Relaxed point defects in TiRuGe (Pnma)

Each is one defect in a periodic cell, named by the atoms that it adds and removes. Nearby atoms may have rearranged, and its site needn't be the most stable one. Unless it was free, the lattice is the bulk crystal's, which may come from another functional.

One interstitial O atom (Ge8ORu8Ti8), relaxed in r2SCAN with the lattice free:
25
Lattice="12.4451 -0.0567 -0.0387 18.6492 3.9633 -0.0378 18.6432 -0.0449 7.3104" pbc="T T T"
Ru 20.742 2.937 0.347
Ru 26.96 2.905 0.357
Ge 17.043 2.956 0.822
Ge 23.155 2.957 0.778
Ti 12.552 1.124 1.331
Ti 18.77 0.815 1.394
Ti 15.554 0.99 2.12
Ti 22.002 0.76 2.188
Ge 32.315 2.89 2.541
Ge 26.331 2.962 2.809
Ru 23.858 2.947 3.168
Ru 29.956 3.01 3.235
O 21.979 2.035 3.559
Ru 25.983 0.836 3.961
Ru 19.526 0.956 4.104
Ge 17.123 0.969 4.461
Ge 23.662 0.907 4.709
Ti 33.961 3.048 5.008
Ti 27.933 2.93 5.112
Ti 37.193 3.028 5.812
Ti 31.027 2.743 5.868
Ge 26.475 0.942 6.423
Ge 32.834 0.891 6.365
Ru 28.973 0.92 6.858
Ru 22.764 0.981 6.897
